Relaxed structures: Fm-3m NdTe(100) on Pnma YF3(010)

4 cells of NdTe(100) on 3 of YF3(010), with [001] along [100]; the film is strained by +2.7% and +0.5% in the plane and −0.2% along its normal. The learned potential PET-MAD placed the film on the substrate, for up to three pairs of terminations. DFT then relaxed up to 6 Å on each side of the interface, with the rest of the substrate held and the rest of the film rigid, and the same atoms of each slab alone.

The interface (108 F, 16 Nd, 16 Te and 36 Y atoms), relaxed in r2SCAN+rVV10:
176
Lattice="0 6.3697 0 -13.0189 0 0 0 0 46.08" pbc="T T F"
F -9.278 1.006 6.984
F -4.939 1.006 6.984
F -0.599 1.006 6.984
F -10.25 4.191 6.984
F -5.91 4.191 6.984
F -1.571 4.191 6.984
F -11.294 0.131 8.208
F -6.954 0.131 8.208
F -2.614 0.131 8.208
F -12.57 3.318 8.208
F -8.231 3.318 8.208
F -3.891 3.318 8.208
Y -10.507 2.375 8.252
Y -6.168 2.375 8.252
Y -1.828 2.375 8.252
Y -9.02 5.559 8.251
Y -4.68 5.559 8.251
Y -0.341 5.559 8.251
F -9.229 1.052 9.568
F -4.889 1.052 9.568
F -0.55 1.052 9.568
F -10.299 4.237 9.57
F -5.959 4.237 9.57
F -1.619 4.237 9.57
F -11.368 2.14 10.403
F -7.028 2.14 10.403
F -2.689 2.14 10.403
F -12.499 5.327 10.403
F -8.159 5.327 10.403
F -3.819 5.327 10.403
Y -12.746 0.836 11.695
Y -8.407 0.836 11.695
Y -4.067 0.836 11.695
F -9.048 3.051 11.704
F -4.709 3.051 11.704
F -0.369 3.051 11.704
Y -11.126 4.021 11.695
Y -6.786 4.021 11.695
Y -2.446 4.021 11.695
F -10.478 6.234 11.704
F -6.138 6.234 11.704
F -1.799 6.234 11.704
F -11.36 2.127 12.983
F -7.02 2.127 12.983
F -2.68 2.127 12.983
F -12.508 5.311 12.983
F -8.169 5.311 12.983
F -3.829 5.311 12.983
F -9.19 1.058 13.846
F -4.85 1.058 13.846
F -0.511 1.058 13.846
F -10.338 4.243 13.846
F -5.999 4.243 13.846
F -1.659 4.243 13.846
F -11.218 0.134 15.123
F -6.879 0.134 15.123
F -2.539 0.134 15.123
Y -10.578 2.351 15.123
Y -6.238 2.351 15.123
Y -1.898 2.351 15.123
F -12.65 3.319 15.123
F -8.31 3.319 15.123
F -3.97 3.319 15.123
Y -8.951 5.535 15.123
Y -4.611 5.535 15.123
Y -0.272 5.535 15.123
F -9.19 1.058 16.401
F -4.85 1.058 16.401
F -0.511 1.058 16.401
F -10.338 4.243 16.401
F -5.999 4.243 16.401
F -1.659 4.243 16.401
F -11.36 2.127 17.263
F -7.02 2.127 17.263
F -2.68 2.127 17.263
F -12.508 5.311 17.263
F -8.169 5.311 17.263
F -3.829 5.311 17.263
Y -12.747 0.834 18.541
Y -8.408 0.834 18.541
Y -4.068 0.834 18.541
F -9.049 3.051 18.541
F -4.709 3.051 18.541
F -0.369 3.051 18.541
Y -11.121 4.019 18.541
Y -6.781 4.019 18.541
Y -2.441 4.019 18.541
F -10.48 6.236 18.541
F -6.14 6.236 18.541
F -1.801 6.236 18.541
F -11.36 2.127 19.818
F -7.02 2.127 19.818
F -2.68 2.127 19.818
F -12.508 5.311 19.818
F -8.169 5.311 19.818
F -3.829 5.311 19.818
F -9.19 1.058 20.681
F -4.85 1.058 20.681
F -0.511 1.058 20.681
F -10.338 4.243 20.681
F -5.999 4.243 20.681
F -1.659 4.243 20.681
F -11.17 0.132 21.911
Y -1.905 2.374 21.918
F -4.019 3.317 21.911
Y -0.265 5.559 21.918
F -6.882 0.125 21.977
F -2.582 0.172 21.964
Y -10.574 2.333 21.982
Y -6.242 2.34 21.982
F -8.306 3.31 21.977
F -12.607 3.357 21.964
Y -8.946 5.525 21.982
Y -4.614 5.518 21.982
F -0.447 1.133 23.118
F -1.723 4.318 23.118
F -9.167 1.019 23.287
F -4.893 1.009 23.304
F -10.296 4.194 23.304
F -6.021 4.204 23.287
F -2.82 2.262 23.95
F -12.369 5.447 23.951
F -11.245 2.002 24.214
F -7.069 2.169 24.214
F -3.944 5.186 24.214
F -8.12 5.354 24.214
F -0.285 3.089 24.763
F -1.884 6.274 24.763
Y -12.95 0.863 25.291
Y -2.239 4.048 25.291
Y -3.883 0.825 25.359
Y -11.306 4.01 25.359
Y -8.469 0.885 25.488
Y -6.719 4.069 25.489
F -9.209 3.042 25.573
F -5.98 6.226 25.572
F -4.574 3.014 25.674
F -10.615 6.199 25.675
F -1.935 1.909 26.171
F -0.235 5.093 26.171
F -6.93 2.198 26.727
F -8.259 5.383 26.727
F -12.055 2.31 26.778
F -3.134 5.495 26.778
Te -9.383 2.079 28.866
Te -5.805 5.262 28.866
Te -2.89 2.239 28.972
Te -12.298 5.423 28.972
Nd -6.195 2.084 29.211
Nd -12.681 2.242 29.233
Nd -8.993 5.272 29.211
Nd -2.507 5.428 29.232
Nd -8.974 2.11 32.053
Nd -2.51 2.184 32.103
Nd -6.214 5.298 32.052
Nd -12.678 5.369 32.103
Te -5.787 2.12 32.308
Te -12.287 2.181 32.308
Te -9.402 5.301 32.308
Te -2.901 5.365 32.308
Te -9.222 2.158 35.301
Te -2.712 2.158 35.301
Te -12.476 5.343 35.301
Te -5.967 5.343 35.301
Nd -12.477 2.158 35.461
Nd -5.968 2.158 35.461
Nd -9.223 5.343 35.461
Nd -2.713 5.343 35.461
Nd -9.224 2.164 38.38
Nd -2.714 2.164 38.38
Nd -12.479 5.349 38.38
Nd -5.969 5.349 38.38
Te -12.477 2.163 38.805
Te -5.967 2.163 38.805
Te -9.222 5.348 38.805
Te -2.713 5.348 38.805

The strained slab of Fm-3m NdTe(100) alone (16 Nd and 16 Te atoms), relaxed in r2SCAN+rVV10:
32
Lattice="0 6.3697 0 -13.0189 0 0 0 0 24" pbc="T T F"
Te -9.225 2.199 7.017
Te -2.716 2.199 7.017
Te -12.48 5.384 7.017
Te -5.971 5.384 7.017
Nd -12.48 2.2 7.505
Nd -5.971 2.2 7.505
Nd -9.225 5.384 7.505
Nd -2.716 5.384 7.505
Nd -9.225 2.198 10.243
Nd -2.715 2.198 10.243
Nd -12.479 5.383 10.243
Nd -5.97 5.383 10.243
Te -12.479 2.198 10.557
Te -5.97 2.198 10.557
Te -9.225 5.383 10.557
Te -2.715 5.383 10.557
Te -9.227 2.2 13.542
Te -2.717 2.2 13.542
Te -12.481 5.385 13.542
Te -5.972 5.385 13.542
Nd -12.482 2.2 13.703
Nd -5.973 2.2 13.703
Nd -9.227 5.385 13.703
Nd -2.718 5.385 13.703
Nd -9.229 2.207 16.621
Nd -2.719 2.207 16.621
Nd -12.483 5.392 16.621
Nd -5.974 5.392 16.621
Te -12.482 2.206 17.047
Te -5.972 2.206 17.047
Te -9.227 5.391 17.047
Te -2.717 5.391 17.047
